Relaxed structures from a DFT study of interstitial H near the interface of SiO2 on Si(111)

They can include metastable forms and reference structures, such as a clean host or a free molecule. Learned potentials proposed many of the starting structures, and made any amorphous part.

A periodic cell (H7O85Si182, net moment 1 μB), relaxed in r2SCAN:
274
Lattice="11.5491 0 0 0 13.3358 0 -0.2515 0.7446 30.4363" pbc="T T T"
Si 6.193 10.622 0.251
Si 9.568 3.638 0.538
Si 7.661 0.291 0.667
Si 11.443 0.276 0.681
Si 3.793 0.395 0.741
Si 1.971 3.45 0.717
Si 0.061 6.918 0.712
Si 3.797 6.949 0.722
Si 9.623 10.225 0.706
Si 1.91 10.291 0.707
Si 5.693 3.602 0.815
Si 7.625 6.82 0.86
Si 7.684 2.519 1.426
Si 11.474 2.505 1.422
Si 7.627 9.11 1.399
Si 1.868 12.529 1.416
Si 5.709 12.563 1.449
Si 1.923 5.723 1.458
Si 9.647 5.815 1.463
Si 0.007 9.145 1.499
Si 9.549 12.46 1.473
Si 5.667 5.806 1.599
Si 3.747 9.131 1.559
Si 3.836 2.496 1.73
Si 7.66 2.479 3.804
Si 11.483 2.491 3.805
Si 1.889 5.771 3.83
Si 9.601 5.798 3.825
Si 7.624 9.139 3.779
Si 11.501 9.135 3.846
Si 1.86 12.494 3.796
Si 5.703 12.475 3.813
Si 9.561 12.474 3.826
Si 5.69 5.812 3.926
Si 3.79 9.146 3.881
Si 3.803 2.477 4.023
Si 1.834 1.357 4.648
Si 9.569 1.364 4.609
Si 7.655 4.701 4.61
Si 11.504 4.692 4.637
Si 1.862 8.002 4.624
Si 9.553 8.032 4.597
Si 3.772 11.382 4.624
Si 7.63 11.356 4.594
Si 11.491 11.37 4.606
Si 5.751 1.346 4.651
Si 3.783 4.706 4.725
Si 5.718 8.046 4.654
Si 1.842 1.355 7.01
Si 5.736 1.351 7.002
Si 9.564 1.363 6.972
Si -0.052 4.698 6.99
Si 7.652 4.706 6.969
Si 1.864 8.017 6.978
Si 5.719 8.045 7.005
Si 9.558 8.032 6.971
Si 3.78 11.377 6.988
Si 7.636 11.358 6.96
Si 11.485 11.368 6.966
Si 3.786 4.704 7.053
Si 7.65 0.235 7.771
Si 11.466 0.241 7.79
Si 3.787 0.26 7.787
Si 1.854 3.581 7.794
Si 5.734 3.585 7.761
Si 9.563 3.588 7.755
Si -0.064 6.923 7.768
Si 3.789 6.932 7.79
Si 7.636 6.925 7.783
Si 1.849 10.245 7.751
Si 5.709 10.269 7.776
Si 9.561 10.256 7.763
Si 1.857 3.587 10.142
Si 5.739 3.588 10.11
Si 9.562 3.594 10.106
Si -0.053 6.927 10.128
Si 3.789 6.925 10.135
Si 7.633 6.929 10.149
Si 1.841 10.239 10.108
Si 5.711 10.267 10.135
Si 9.562 10.261 10.134
Si 7.639 13.573 10.125
Si 11.46 13.576 10.15
Si 3.785 0.261 10.156
Si -0.083 2.476 10.9
Si 3.806 2.509 10.899
Si 7.654 2.459 10.893
Si 1.869 5.81 10.927
Si 5.7 5.799 10.921
Si 9.571 5.819 10.894
Si -0.08 9.137 10.949
Si 3.774 9.152 10.889
Si 7.638 9.161 10.927
Si 1.845 12.454 10.893
Si 5.713 12.48 10.943
Si 9.533 12.472 10.968
Si -0.078 2.48 13.244
Si 3.82 2.538 13.248
Si 7.668 2.457 13.243
Si 9.588 5.824 13.24
Si 3.767 9.151 13.231
Si 1.834 12.44 13.24
Si 1.882 5.812 13.29
Si 5.692 5.791 13.283
Si -0.093 9.129 13.329
Si 7.642 9.166 13.29
Si 5.71 12.482 13.311
Si 9.506 12.481 13.345
Si 1.889 1.365 13.859
Si 7.667 4.69 13.945
Si 5.719 1.399 14.032
Si -0.051 4.698 14.038
Si 5.698 8.04 13.965
Si 3.768 11.355 14.04
Si 9.574 1.381 14.13
Si 1.87 8.033 14.068
Si 9.515 8.007 14.131
Si 11.431 11.367 14.079
Si 3.772 4.723 14.201
Si 7.591 11.353 14.207
Si 1.925 1.344 16.144
Si 7.692 4.658 16.258
Si 5.69 8.043 16.284
Si 5.712 1.414 16.375
Si -0.02 4.714 16.386
Si 1.882 8.041 16.425
Si 3.734 11.344 16.389
Si 11.368 11.36 16.438
Si 9.602 1.407 16.526
Si 9.475 7.941 16.523
Si 7.545 11.336 16.635
Si 3.771 4.732 16.653
Si 3.797 13.585 17.048
Si 1.758 10.28 17.117
Si 0.062 13.619 17.083
Si 1.809 3.45 17.172
Si 5.801 3.64 17.173
Si 9.613 3.68 17.248
Si 7.449 6.79 17.168
Si -0.042 6.932 17.179
Si 7.601 13.653 17.195
Si 3.849 7.052 17.331
Si 5.551 10.158 17.295
Si 9.483 10.151 17.314
H 3.755 13.62 18.528
O 1.511 2.994 18.749
O 6.923 6.469 18.726
O 0.533 13.784 18.667
O 7.406 0.563 18.819
O 6.155 3.871 18.779
O 1.627 10.328 18.751
O 9.725 3.917 18.888
O 4.13 7.447 18.936
O 5.231 9.859 18.91
O 9.539 9.896 18.958
Si 0.151 6.838 19.509
Si 1.185 1.63 19.567
Si 6.566 5.173 19.664
H 1.187 5.851 19.889
Si 4.52 8.739 19.877
O 10.23 6.299 20.041
O 7.972 11.666 20.012
O 0.581 8.299 20.13
Si 9.521 4.837 20.218
Si 1.592 9.577 20.173
Si 8.012 13.269 20.163
O 2.531 1.093 20.281
Si 8.882 10.376 20.356
O 9.517 13.797 20.375
O 7.928 4.905 20.493
O 3.119 9.202 20.54
O 0.115 1.911 20.738
O 5.303 5.385 20.667
O 7.96 9.261 21.069
O 5.506 8.516 21.165
O 1.095 10.657 21.259
O 10.025 10.759 21.405
O 7.172 13.702 21.439
Si 10.62 0.908 21.46
O 10.174 4.183 21.523
O 4.764 1.369 21.56
Si 3.166 1.454 21.713
Si -0.155 11.303 22.032
O -0.169 12.917 21.973
Si 6.684 9.201 22.067
O 2.731 2.955 22.154
Si 5.177 5.536 22.275
Si 6.03 0.873 22.418
O 1.347 6.75 22.571
O 6.293 10.683 22.602
O 9.999 1.81 22.664
O 6.615 6.15 22.664
O 3.91 6.451 22.742
Si 10.443 3.369 22.877
H 0.545 7.126 22.939
O 2.628 13.765 22.856
O 5.128 4.131 23.073
O 6.644 2.047 23.327
O 0.435 3.422 23.267
O 5.567 13.029 23.396
Si 2 3.38 23.544
O 7.057 8.457 23.478
Si 2.528 6.325 23.601
O -0.091 10.825 23.561
Si 6.008 11.58 23.916
Si 6.994 6.931 24.012
Si 6.02 3.292 24.123
O 9.706 4.08 24.11
O 2.47 4.797 24.096
Si 2.239 0.695 24.416
O 8.404 6.382 24.617
O 2.348 2.282 24.679
O 0.71 13.609 24.671
O 7.238 4.091 24.792
O 4.769 11.026 24.788
O 2.234 10.864 24.875
O 7.282 11.72 24.918
H 9.818 13.074 24.875
Si 8.649 4.82 25.05
O 2.324 7.152 24.988
Si 0.654 10.569 24.959
O 5.771 6.622 25.053
O 5.055 2.82 25.331
O 0.524 9.011 25.31
O 3.258 13.218 25.367
Si 3.476 11.625 25.551
Si 11.069 13.062 25.628
Si 1.411 7.909 26.085
O -0.023 11.55 26.053
Si 7.477 11.983 26.508
O 9.131 4.748 26.593
Si 5.706 6.236 26.632
Si 5.072 3.227 26.897
O 0.277 7.09 26.933
O 7.511 13.554 26.866
O 10.906 13.976 26.939
O 5.802 4.671 27.009
O 8.873 11.297 26.959
O 3.643 11.364 27.14
O 7.003 7.005 27.176
O 2.411 8.528 27.2
O 4.305 6.704 27.262
O 6.263 11.337 27.336
O 3.601 3.307 27.534
O 8.427 2.507 27.628
O 5.866 2.102 27.728
O 10.578 9.342 27.749
O 10.912 3.162 27.788
Si 9.409 3.755 27.845
O 4.897 9.148 27.8
Si 7.305 1.414 27.932
O 1.537 1.766 27.903
Si 4.906 10.754 27.948
Si -0.063 1.665 28.028
Si 3.746 8.033 27.97
O 9.431 7.036 28.15
Si 10.871 7.766 28.065
Si 9.279 10.246 28.113
Si 7.927 7.611 28.317
O 8.022 9.225 28.28
Si 2.672 2.63 28.658
O 9.194 4.417 29.314
O 7.426 0.928 29.458
O 11.059 1.087 29.476
O 0.024 7.63 29.509
O 3.449 7.736 29.518
O 9.526 11.032 29.496
O 4.783 11.074 29.53
O 3.507 1.576 29.578
O 1.987 3.814 29.553
O 7.224 7.201 29.696
H 1.657 10.957 29.654
H 5.298 4.369 29.767
H 7.056 11.863 29.828

A periodic cell (H7O85Si182, net moment 1 μB), relaxed in r2SCAN:
274
Lattice="11.5491 0 0 0 13.3358 0 -0.2515 0.7446 30.4363" pbc="T T T"
Si 7.527 0.217 0.648
Si 9.542 3.623 0.561
Si 11.505 0.33 0.711
Si 1.954 3.46 0.731
Si 0.026 6.89 0.719
Si 3.745 6.936 0.731
Si 9.593 10.211 0.667
Si 1.845 10.274 0.717
Si 5.599 10.334 0.688
Si 3.763 0.393 0.758
Si 5.664 3.604 0.803
Si 7.608 6.838 0.826
Si 7.58 9.152 1.33
Si 9.534 12.484 1.306
Si 7.634 2.471 1.385
Si 11.463 2.537 1.462
Si 1.893 5.72 1.48
Si 9.603 5.805 1.48
Si 11.497 9.118 1.494
Si 3.746 9.154 1.516
Si 1.861 12.512 1.452
Si 5.632 12.518 1.521
Si 5.647 5.817 1.568
Si 3.813 2.499 1.737
Si 7.615 9.154 3.736
Si 7.641 2.474 3.776
Si 11.473 2.502 3.831
Si 1.87 5.775 3.846
Si 9.583 5.804 3.836
Si 11.479 9.136 3.84
Si 1.854 12.497 3.82
Si 9.549 12.487 3.802
Si 5.682 5.822 3.902
Si 3.772 9.151 3.862
Si 5.678 12.499 3.867
Si 3.79 2.488 4.03
Si 9.552 1.369 4.597
Si 7.637 4.697 4.595
Si 1.851 8.014 4.615
Si 9.531 8.042 4.59
Si 5.711 8.058 4.625
Si 3.758 11.378 4.646
Si 7.622 11.365 4.577
Si 11.471 11.375 4.592
Si 1.826 1.365 4.66
Si 5.74 1.37 4.671
Si 3.776 4.72 4.72
Si 11.486 4.702 4.654
Si 7.633 11.364 6.95
Si 1.835 1.361 7.018
Si 5.728 1.365 7.016
Si 9.552 1.368 6.965
Si 3.781 4.713 7.049
Si 7.64 4.707 6.957
Si 11.486 4.706 7.001
Si 1.856 8.027 6.969
Si 9.544 8.041 6.965
Si 5.714 8.053 6.984
Si 3.769 11.376 7.002
Si 11.471 11.374 6.958
Si 7.643 0.239 7.768
Si 11.455 0.246 7.784
Si 3.78 0.264 7.79
Si 1.849 3.59 7.793
Si 5.725 3.597 7.768
Si 9.552 3.592 7.753
Si 3.784 6.943 7.78
Si 7.626 6.927 7.772
Si 11.476 6.935 7.762
Si 1.834 10.25 7.752
Si 5.707 10.272 7.771
Si 9.552 10.262 7.761
Si 1.855 3.594 10.14
Si 5.735 3.597 10.113
Si 9.556 3.599 10.104
Si -0.058 6.936 10.122
Si 3.787 6.933 10.127
Si 7.629 6.933 10.14
Si 1.833 10.244 10.107
Si 5.711 10.27 10.13
Si 9.559 10.267 10.132
Si 7.636 13.576 10.122
Si 11.455 13.581 10.146
Si 3.783 0.265 10.157
Si -0.086 2.482 10.895
Si 3.804 2.514 10.899
Si 7.65 2.463 10.89
Si 1.866 5.817 10.92
Si 5.697 5.807 10.92
Si 9.568 5.826 10.889
Si -0.085 9.142 10.949
Si 3.77 9.158 10.883
Si 7.637 9.164 10.923
Si 1.841 12.46 10.89
Si 5.712 12.483 10.941
Si 9.53 12.476 10.967
Si -0.078 2.485 13.239
Si 3.821 2.541 13.247
Si 7.667 2.46 13.239
Si 9.589 5.83 13.237
Si 3.767 9.156 13.224
Si 1.835 12.444 13.237
Si 1.882 5.816 13.284
Si 5.694 5.797 13.281
Si -0.093 9.133 13.327
Si 7.645 9.169 13.287
Si 5.713 12.485 13.309
Si 9.508 12.485 13.344
Si 1.889 1.37 13.856
Si 7.67 4.694 13.941
Si 5.721 1.402 14.031
Si -0.05 4.702 14.036
Si 5.698 8.047 13.956
Si 3.771 11.359 14.037
Si 9.574 1.387 14.126
Si 1.871 8.036 14.062
Si 9.518 8.012 14.135
Si -0.114 11.371 14.077
Si 3.773 4.728 14.196
Si 7.594 11.355 14.204
Si 1.929 1.346 16.141
Si 7.703 4.661 16.254
Si 5.695 8.048 16.272
Si 5.718 1.415 16.375
Si -0.015 4.715 16.387
Si 1.886 8.04 16.419
Si 3.744 11.347 16.386
Si 11.38 11.364 16.436
Si 9.604 1.411 16.521
Si 9.485 7.949 16.529
Si 3.776 4.735 16.645
Si 7.555 11.335 16.632
Si 3.801 13.587 17.046
Si 1.771 10.278 17.113
Si 0.064 13.623 17.076
Si 1.816 3.452 17.17
Si 5.808 3.645 17.162
Si 7.457 6.798 17.152
Si -0.035 6.931 17.184
Si 7.608 13.65 17.192
Si 9.621 3.681 17.256
Si 3.856 7.054 17.32
Si 5.561 10.159 17.292
Si 9.5 10.162 17.319
H 3.756 13.623 18.526
O 0.522 0.456 18.662
O 1.522 2.993 18.747
O 6.928 6.484 18.708
O 1.655 10.315 18.747
O 7.42 0.546 18.818
O 6.163 3.88 18.768
O 9.737 3.91 18.898
O 4.136 7.449 18.924
O 5.247 9.855 18.907
O 9.576 9.934 18.967
Si 0.173 6.829 19.515
Si 1.181 1.632 19.563
Si 6.572 5.189 19.644
H 1.218 5.846 19.886
Si 4.541 8.73 19.872
O 10.261 6.281 20.06
O 0.605 8.291 20.131
O 7.985 11.667 20.057
Si 9.526 4.831 20.229
Si 1.618 9.569 20.171
Si 8.025 13.273 20.172
O 2.516 1.071 20.278
Si 8.913 10.381 20.373
O 9.532 13.794 20.376
O 7.931 4.922 20.475
O 3.146 9.196 20.546
O 5.308 5.412 20.64
O 0.115 1.923 20.736
O 5.539 8.49 21.148
O 7.996 9.242 21.052
O 1.118 10.654 21.248
O 10.049 10.748 21.44
O 7.187 13.747 21.433
Si 10.635 0.905 21.461
O 4.752 1.357 21.536
O 10.13 4.172 21.555
Si 3.156 1.44 21.706
Si -0.119 11.304 22.038
O -0.141 12.917 21.962
O 2.713 2.941 22.14
Si 6.723 9.166 22.053
Si 5.185 5.536 22.248
Si 6.01 0.854 22.402
O 1.367 6.793 22.599
O 6.32 10.637 22.601
O 10.018 1.788 22.678
O 6.631 6.114 22.661
O 3.93 6.457 22.731
Si 10.435 3.353 22.9
O 2.637 13.756 22.862
O 5.115 4.109 23.003
H 0.584 7.193 22.983
O 0.43 3.447 23.267
O 5.55 12.973 23.331
O 6.574 2 23.373
Si 1.997 3.382 23.533
O 7.117 8.416 23.455
Si 2.557 6.335 23.604
O -0.011 10.847 23.571
Si 6.04 11.558 23.897
Si 7.018 6.899 24.004
Si 5.962 3.288 24.1
O 2.483 4.799 24.072
O 9.697 4.014 24.162
Si 2.267 0.693 24.425
O 8.407 6.324 24.638
O 2.344 2.284 24.667
O 0.747 13.59 24.705
O 7.198 4.064 24.756
O 4.825 11.02 24.811
O 2.298 10.864 24.944
O 7.337 11.748 24.865
H 9.859 13.075 24.921
O 5.774 6.633 25.033
O 2.397 7.148 25.005
Si 0.716 10.569 24.975
Si 8.613 4.755 25.069
O 4.965 2.914 25.315
O 0.581 9.001 25.288
O 3.312 13.231 25.365
Si 3.547 11.643 25.585
Si 11.113 13.044 25.669
Si 1.482 7.925 26.087
O 0.021 11.529 26.075
Si 7.549 11.968 26.46
O 9.004 4.616 26.633
Si 5.727 6.283 26.62
Si 5.083 3.287 26.883
O 0.368 7.093 26.949
O 8.95 11.283 26.903
O 7.546 13.533 26.859
O 5.825 4.722 27.004
O 10.965 13.943 26.995
O 7.036 7.046 27.132
O 2.474 8.597 27.181
O 3.759 11.424 27.177
O 4.359 6.796 27.275
O 6.37 11.251 27.27
O 5.914 2.13 27.617
O 3.659 3.384 27.61
O 10.916 3.161 27.744
O 10.64 9.329 27.735
O 1.601 1.843 27.798
O 8.482 2.379 27.931
Si 9.4 3.696 27.906
Si 7.265 1.342 27.965
Si 0.014 1.699 28.011
Si 10.916 7.75 28.05
Si 3.758 8.083 28.024
O 4.9 9.218 28.044
Si 5.02 10.826 28.006
O 9.474 7.016 28.063
Si 9.332 10.232 28.069
O 8.08 9.213 28.239
Si 7.98 7.603 28.278
Si 2.691 2.66 28.666
O 9.254 4.449 29.338
O 7.114 0.738 29.452
O 11.273 1.188 29.508
O 0.006 7.601 29.52
O 3.358 7.683 29.525
O 9.529 11.011 29.461
O 5.061 11.36 29.52
O 3.48 1.573 29.591
O 1.96 3.81 29.569
O 7.289 7.186 29.661
H 1.608 10.981 29.66
H 5.253 4.363 29.758
H 9.348 13.328 30.17

A periodic cell (H7O85Si182, net moment 1 μB), relaxed in r2SCAN:
274
Lattice="11.5491 0 0 0 13.3358 0 -0.2515 0.7446 30.4363" pbc="T T T"
Si 7.599 0.203 0.647
Si 9.528 3.622 0.558
Si 11.449 0.281 0.69
Si 0.014 6.914 0.693
Si 3.743 6.934 0.731
Si 1.833 10.285 0.71
Si 5.6 10.355 0.663
Si 3.777 0.401 0.794
Si 1.943 3.466 0.758
Si 5.664 3.603 0.828
Si 7.61 6.872 0.841
Si 9.53 10.243 1.015
Si 7.635 2.462 1.398
Si 11.444 2.508 1.436
Si 7.531 9.162 1.407
Si 1.85 12.523 1.444
Si 1.875 5.736 1.48
Si 9.601 5.812 1.463
Si 11.493 9.129 1.501
Si 3.744 9.163 1.494
Si 5.665 12.529 1.512
Si 9.533 12.502 1.494
Si 5.654 5.826 1.573
Si 3.807 2.51 1.767
Si 7.638 2.473 3.791
Si 11.46 2.494 3.82
Si 1.86 5.784 3.848
Si 9.577 5.807 3.826
Si 11.483 9.131 3.847
Si 7.575 9.15 3.787
Si 1.841 12.497 3.819
Si 9.541 12.506 3.842
Si 5.674 5.826 3.91
Si 3.767 9.153 3.853
Si 5.684 12.498 3.866
Si 3.782 2.489 4.054
Si 9.546 1.384 4.637
Si 7.631 4.701 4.593
Si 11.478 4.698 4.641
Si 1.851 8.017 4.629
Si 9.521 8.045 4.585
Si 3.754 11.38 4.633
Si 7.616 11.366 4.603
Si 11.463 11.371 4.601
Si 1.813 1.362 4.662
Si 5.735 1.367 4.678
Si 3.766 4.724 4.723
Si 5.681 8.05 4.664
Si 1.823 1.358 7.02
Si 5.721 1.361 7.022
Si 9.545 1.378 6.994
Si 7.633 4.708 6.958
Si 11.476 4.702 6.993
Si 1.855 8.023 6.981
Si 5.689 8.045 7.013
Si 9.536 8.037 6.961
Si 3.762 11.374 6.995
Si 7.622 11.363 6.967
Si 11.465 11.37 6.963
Si 3.771 4.715 7.053
Si 7.634 0.239 7.782
Si 11.447 0.242 7.793
Si 3.77 0.261 7.788
Si 1.839 3.587 7.792
Si 5.717 3.595 7.766
Si 9.543 3.6 7.767
Si 3.769 6.935 7.808
Si 7.616 6.926 7.773
Si 11.467 6.932 7.759
Si 1.829 10.248 7.755
Si 5.694 10.27 7.779
Si 9.545 10.257 7.765
Si 1.845 3.589 10.14
Si 5.727 3.592 10.112
Si 9.548 3.602 10.114
Si -0.067 6.93 10.121
Si 3.774 6.923 10.147
Si 7.619 6.929 10.141
Si 1.826 10.24 10.111
Si 5.7 10.266 10.136
Si 9.551 10.26 10.134
Si 7.628 13.573 10.132
Si 3.773 0.26 10.155
Si 11.447 13.575 10.152
Si 3.795 2.509 10.895
Si 7.641 2.462 10.894
Si 11.454 2.476 10.896
Si 1.852 5.809 10.926
Si 5.69 5.8 10.924
Si 9.558 5.828 10.896
Si 3.76 9.152 10.89
Si 7.628 9.158 10.924
Si 1.834 12.455 10.893
Si 5.701 12.479 10.943
Si 11.456 9.136 10.95
Si 9.522 12.469 10.971
Si -0.086 2.477 13.239
Si 3.813 2.533 13.242
Si 7.659 2.456 13.242
Si 9.577 5.831 13.242
Si 3.758 9.148 13.229
Si 1.829 12.437 13.239
Si 1.87 5.808 13.286
Si 5.687 5.787 13.283
Si -0.103 9.126 13.329
Si 7.636 9.161 13.288
Si 5.701 12.48 13.309
Si 9.5 12.476 13.346
Si 1.883 1.363 13.854
Si 7.663 4.688 13.947
Si 5.713 1.395 14.03
Si -0.064 4.696 14.03
Si 5.691 8.037 13.958
Si 3.763 11.351 14.04
Si 9.566 1.378 14.125
Si 1.86 8.028 14.063
Si 9.507 8.01 14.146
Si 11.428 11.363 14.078
Si 3.764 4.718 14.19
Si 7.582 11.348 14.198
Si 1.924 1.338 16.137
Si 7.695 4.65 16.26
Si 5.687 8.031 16.274
Si 5.711 1.402 16.373
Si -0.031 4.708 16.375
Si 1.876 8.03 16.418
Si 3.735 11.334 16.388
Si 11.375 11.354 16.437
Si 9.596 1.397 16.518
Si 9.472 7.946 16.545
Si 3.768 4.72 16.636
Si 7.537 11.324 16.622
Si 3.794 13.576 17.044
Si 1.764 10.266 17.117
Si 0.058 13.614 17.07
Si 1.801 3.45 17.152
Si 5.799 3.63 17.161
Si 7.446 6.783 17.166
Si -0.046 6.92 17.181
Si 7.6 13.634 17.189
Si 9.615 3.665 17.253
Si 3.844 7.033 17.309
Si 5.549 10.139 17.294
Si 9.485 10.169 17.317
H 3.755 13.609 18.524
O 1.484 3.01 18.731
O 6.914 6.461 18.721
O 0.524 13.789 18.654
O 7.413 0.519 18.816
O 6.152 3.857 18.768
O 1.662 10.301 18.753
O 9.743 3.887 18.896
O 4.121 7.412 18.917
O 5.24 9.821 18.908
O 9.548 9.992 18.969
Si 1.173 1.642 19.543
Si 0.167 6.811 19.509
Si 6.569 5.158 19.651
H 1.21 5.831 19.89
Si 4.535 8.688 19.865
O 10.254 6.265 20.053
O 0.596 8.276 20.121
O 2.53 1.115 20.24
Si 9.529 4.81 20.224
Si 1.62 9.544 20.172
O 7.934 11.676 20.153
Si 8.019 13.286 20.185
O 9.548 13.758 20.348
Si 8.888 10.391 20.389
O 7.934 4.889 20.472
O 3.146 9.162 20.549
O 0.115 1.911 20.729
O 5.314 5.36 20.665
O 7.997 9.21 21.033
O 5.546 8.414 21.125
O 1.115 10.624 21.255
O 7.223 0.541 21.432
Si 10.639 0.882 21.44
O 10.039 10.734 21.449
O 4.774 1.471 21.475
O 10.145 4.159 21.551
Si 3.175 1.509 21.656
O -0.129 12.901 21.948
Si 6.722 9.104 22.026
Si -0.122 11.288 22.031
O 2.715 3.001 22.099
Si 5.207 5.488 22.273
Si 5.977 0.877 22.362
O 10 1.761 22.65
O 1.424 6.879 22.585
O 6.283 10.566 22.553
O 6.659 6.056 22.679
O 3.97 6.432 22.756
O 2.675 13.812 22.811
Si 10.439 3.318 22.883
O 5.13 4.071 23.049
H 0.655 7.312 22.961
O 5.426 12.901 23.092
O 0.432 3.369 23.262
O 7.133 8.372 23.435
O 6.473 1.898 23.498
Si 2.002 3.396 23.507
Si 2.579 6.359 23.6
O -0.018 10.847 23.57
Si 5.962 11.559 23.775
Si 7.049 6.862 24.007
O 2.425 4.827 24.052
Si 5.96 3.261 24.169
O 9.721 3.979 24.155
Si 2.324 0.722 24.38
O 2.408 2.31 24.636
O 8.441 6.292 24.637
O 4.795 11.015 24.744
O 7.237 11.891 24.724
O 0.808 13.609 24.673
O 7.24 4.008 24.778
O 2.286 10.903 24.948
H 9.904 13.143 24.859
O 2.439 7.16 25.009
Si 0.715 10.575 24.968
Si 8.648 4.725 25.069
O 5.832 6.592 25.064
O 0.614 9.003 25.269
O 3.366 13.252 25.317
O 4.982 2.988 25.418
Si 3.558 11.66 25.56
Si 11.153 13.082 25.611
Si 1.507 7.926 26.08
O 0.013 11.559 26.053
Si 7.512 11.951 26.317
O 8.901 11.143 26.541
O 9.072 4.621 26.627
Si 5.796 6.332 26.669
O 0.394 7.078 26.931
O 7.574 13.476 26.859
Si 5.155 3.337 26.983
O 11.005 13.958 26.958
O 5.921 4.774 27.107
O 7.043 7.233 27.143
O 2.486 8.601 27.183
O 6.379 11.193 27.159
O 3.79 11.448 27.15
O 4.395 6.816 27.279
O 10.704 9.328 27.585
O 5.984 2.143 27.68
O 3.714 3.403 27.687
O 8.554 2.343 27.818
O 10.96 3.163 27.819
Si 9.453 10.327 27.825
Si 7.337 1.315 27.949
O 1.615 1.822 27.895
Si 9.429 3.687 27.901
Si 0.02 1.679 28.038
O 9.473 7.073 28.047
Si 10.934 7.767 28.008
Si 3.768 8.088 28.033
Si 5.05 10.839 27.977
O 4.892 9.239 28.076
Si 8.019 7.749 28.299
O 8.251 9.361 28.36
Si 2.723 2.671 28.718
H 10.202 12.289 28.669
O 9.843 11.438 28.95
O 9.207 4.422 29.33
O 7.306 14.047 29.445
O 11.137 1.034 29.464
O 0.001 7.67 29.492
O 3.356 7.666 29.524
O 5.152 11.403 29.48
O 3.524 1.586 29.628
O 1.975 3.821 29.6
O 7.293 7.315 29.657
H 1.587 10.996 29.652
H 5.248 4.361 29.783
